Relaxed structures from a DFT study of the reaction O-H* + SiH(NMe2)3 → O-Si(NMe2)3* + H2 (first ligand exchange) on α-cristobalite SiO2(101) with 4.9 single silanols per nm²

They can include metastable forms and reference structures, such as a clean host or a free molecule. Learned potentials proposed many of the starting structures, and made any amorphous part.

A slab (C6H33N3O64Si33), relaxed in r2SCAN+rVV10 with the first 40 atoms held:
139
Lattice="12.8567 0 0 -2.0524 12.6918 0 0 0 27.5" pbc="T T F"
H 7.08 2.814 6
H 3.353 5.987 6
H -0.375 9.16 6
H 8.755 12.333 6
H 1.73 0.184 6.474
H 10.859 3.357 6.474
H 7.132 6.53 6.474
H 3.405 9.703 6.474
O 5.86 1.102 7.332
O 2.133 4.275 7.332
O 11.262 7.448 7.332
O 7.535 10.621 7.332
Si 6.589 2.542 7.355
Si 2.862 5.715 7.355
Si -0.866 8.888 7.355
Si 8.264 12.061 7.355
Si 2.254 0.294 7.843
O 9.266 0.518 7.774
Si 11.383 3.467 7.843
O 5.539 3.691 7.774
Si 7.656 6.64 7.843
O 1.812 6.864 7.774
Si 3.929 9.813 7.843
O 10.942 10.037 7.774
O 0 2.816 7.898
O 9.129 5.989 7.898
O 5.402 9.162 7.898
O 1.675 12.335 7.898
Si 5.232 0.017 8.345
O 2.383 1.84 8.29
Si 1.505 3.19 8.345
O 11.512 5.013 8.29
Si 10.634 6.363 8.345
O 7.785 8.186 8.29
Si 6.907 9.536 8.345
O 4.058 11.358 8.29
O 7.806 2.577 8.414
O 4.078 5.75 8.414
O 0.351 8.923 8.414
O 9.48 12.096 8.414
Si 10.779 11.239 8.849
Si 9.108 1.721 8.851
O 10.408 2.678 8.863
Si 5.375 4.887 8.857
O 6.678 5.844 8.865
Si 1.652 8.066 8.855
O 2.954 9.021 8.864
O -0.775 12.193 8.865
O 5.232 0.648 9.836
O 1.52 3.874 9.797
O 10.662 7.003 9.825
O 6.924 10.167 9.828
O 5.177 4.287 10.348
O 10.574 10.661 10.343
O 8.94 1.151 10.351
O 1.467 7.516 10.367
O 0.107 2.186 11.216
Si 0.859 3.622 11.236
O 9.172 5.362 11.232
Si 4.595 0.405 11.299
Si 9.977 6.767 11.26
O 5.469 8.517 11.264
Si 6.254 9.934 11.274
O 1.734 11.69 11.269
O -0.18 4.809 11.579
O 8.974 7.986 11.589
O 5.25 11.151 11.599
O 3.581 1.607 11.677
Si 9.414 1.378 11.884
Si 5.646 4.503 11.886
Si 1.923 7.718 11.909
Si 11.052 10.881 11.873
O 10.893 0.792 12.149
O 7.126 3.908 12.137
O -0.343 10.249 12.12
O 5.757 6.074 12.219
O 3.392 7.114 12.176
O -1.663 12.449 12.234
O 9.519 2.949 12.251
O 2.045 3.682 12.322
O 2.017 9.279 12.326
O 5.768 0.384 12.412
Si 12.445 1.156 12.363
Si 8.666 4.312 12.367
O 11.127 6.777 12.401
Si 4.953 7.461 12.387
O 7.419 9.951 12.395
Si 1.191 10.665 12.397
Si -0.403 5.916 12.741
Si 8.743 9.099 12.745
O 8.367 0.593 12.823
Si 3.304 2.769 12.776
O 0.862 6.92 12.841
O 9.999 10.115 12.835
Si 5.07 12.252 12.779
O 4.615 3.723 12.865
O -0.139 1.84 13.818
O 8.887 5.003 13.831
O 1.407 11.399 13.82
O 5.198 8.071 13.869
H 0.802 1.907 14.067
H 6.107 8.283 14.118
O 2.775 2.165 14.179
H 9.794 4.965 14.164
O -0.734 5.171 14.153
O 8.436 8.365 14.166
O 4.994 11.582 14.24
H -0.392 4.277 14.268
H 8.709 7.444 14.254
H 4.209 11.112 14.582
H -1.099 11.913 14.626
H 5.583 0.83 14.699
H 3.184 1.418 14.705
H 2.036 8.825 14.807
H 10.931 10.576 15.433
Si 1.527 11.458 15.449
H 3.634 8.534 15.487
C -1.233 11.411 15.584
C 5.181 1.102 15.669
H 5.024 2.185 15.679
C 2.667 8.998 15.678
N 3.898 0.426 15.899
N 2.828 10.436 15.918
N 0.043 10.944 16.097
H -1.711 12.125 16.27
H 5.927 0.863 16.433
H 2.199 8.503 16.539
H 4.668 10.358 16.937
H 3.126 2.005 17.047
C 3.275 0.924 17.129
C 3.637 10.684 17.106
H 2.307 0.453 17.286
H -0.704 9.416 17.333
H 3.655 11.744 17.349
C -0.067 10.307 17.392
H 0.913 9.997 17.755
H 3.903 0.737 18.01
H 3.252 10.138 17.978
H -0.508 10.979 18.143

A slab (C6H33N3O64Si33), relaxed in r2SCAN+rVV10 with the first 40 atoms held:
139
Lattice="12.8567 0 0 -2.0524 12.6918 0 0 0 27.5" pbc="T T F"
H 7.08 2.814 6
H 3.353 5.987 6
H -0.375 9.16 6
H 8.755 12.333 6
H 1.73 0.184 6.474
H 10.859 3.357 6.474
H 7.132 6.53 6.474
H 3.405 9.703 6.474
O 5.86 1.102 7.332
O 2.133 4.275 7.332
O 11.262 7.448 7.332
O 7.535 10.621 7.332
Si 6.589 2.542 7.355
Si 2.862 5.715 7.355
Si -0.866 8.888 7.355
Si 8.264 12.061 7.355
Si 2.254 0.294 7.843
O 9.266 0.518 7.774
Si 11.383 3.467 7.843
O 5.539 3.691 7.774
Si 7.656 6.64 7.843
O 1.812 6.864 7.774
Si 3.929 9.813 7.843
O 10.942 10.037 7.774
O 0 2.816 7.898
O 9.129 5.989 7.898
O 5.402 9.162 7.898
O 1.675 12.335 7.898
Si 5.232 0.017 8.345
O 2.383 1.84 8.29
Si 1.505 3.19 8.345
O 11.512 5.013 8.29
Si 10.634 6.363 8.345
O 7.785 8.186 8.29
Si 6.907 9.536 8.345
O 4.058 11.358 8.29
O 7.806 2.577 8.414
O 4.078 5.75 8.414
O 0.351 8.923 8.414
O 9.48 12.096 8.414
Si 9.107 1.721 8.85
O 10.408 2.677 8.863
Si 5.376 4.889 8.857
O 6.678 5.845 8.865
Si 1.65 8.069 8.862
O 2.958 9.016 8.863
Si 10.777 11.239 8.851
O -0.775 12.191 8.865
O 5.282 0.652 9.823
O 1.523 3.842 9.818
O 10.663 7 9.824
O 6.92 10.141 9.841
O 10.548 10.677 10.346
O 8.928 1.157 10.352
O 5.177 4.299 10.352
O 1.445 7.564 10.386
Si 4.591 0.381 11.25
O 0.051 2.184 11.227
O 9.133 5.379 11.222
Si 9.96 6.773 11.25
O 1.765 11.652 11.198
Si 0.845 3.597 11.254
O 5.46 8.528 11.336
Si 6.258 9.937 11.296
O 3.553 1.587 11.541
O -0.161 4.812 11.59
O 8.968 8.005 11.561
O 5.275 11.183 11.588
Si 9.387 1.401 11.885
Si 5.618 4.501 11.899
Si 1.889 7.756 11.937
Si 11.045 10.888 11.872
O -0.34 10.27 12.059
O 10.85 0.787 12.17
O 9.506 2.973 12.241
O 7.103 3.923 12.164
O 3.352 7.123 12.169
O 5.699 6.066 12.27
O -1.69 12.454 12.254
O 5.728 0.402 12.402
Si 12.403 1.149 12.376
O 2.012 3.594 12.373
Si 8.646 4.333 12.367
O 11.1 6.761 12.397
Si 4.903 7.463 12.433
O 1.998 9.304 12.403
O 7.426 9.959 12.42
Si 1.181 10.703 12.389
Si 3.306 2.681 12.709
Si -0.419 5.919 12.746
Si 8.754 9.093 12.744
Si 5.04 12.286 12.749
O 8.316 0.652 12.831
O 4.583 3.671 12.839
O 10.01 10.107 12.841
O 0.826 6.942 12.853
O -0.198 1.841 13.833
O 8.883 5.025 13.828
O 1.27 11.561 13.759
O 5.08 8.049 13.934
H 3.062 0.907 14.028
H 0.722 1.821 14.135
O 2.923 1.87 14.075
O 8.474 8.324 14.15
O 4.888 11.517 14.149
H 9.795 4.993 14.152
O -0.761 5.169 14.153
H 8.711 7.39 14.2
H 5.968 8.286 14.225
H -0.423 4.273 14.268
H 1.981 11.458 14.479
H 6.53 2.292 14.762
H 5.064 1.351 15.047
H 3.341 9.351 15.116
H 6.923 10.413 15.073
C 5.947 1.765 15.531
H 1.654 9.546 15.628
Si 4.527 11.776 15.726
C 2.691 9.797 15.87
N 2.855 11.262 15.887
H 8.576 1.741 16.04
C 6.819 10.236 16.142
N 6.724 0.721 16.175
H 5.606 2.51 16.26
H 6.869 9.155 16.319
H 7.684 10.688 16.648
N 5.568 10.781 16.623
H 0.926 11.717 16.585
C 7.939 1.237 16.781
H 2.934 9.354 16.843
H 4.205 0.256 16.942
C 1.969 11.877 16.877
H 8.514 0.429 17.232
H 7.696 1.967 17.562
H 2.105 11.443 17.876
C 5.348 10.574 18.038
H 5.334 9.504 18.282
H 4.394 11.003 18.348
H 6.135 11.042 18.647
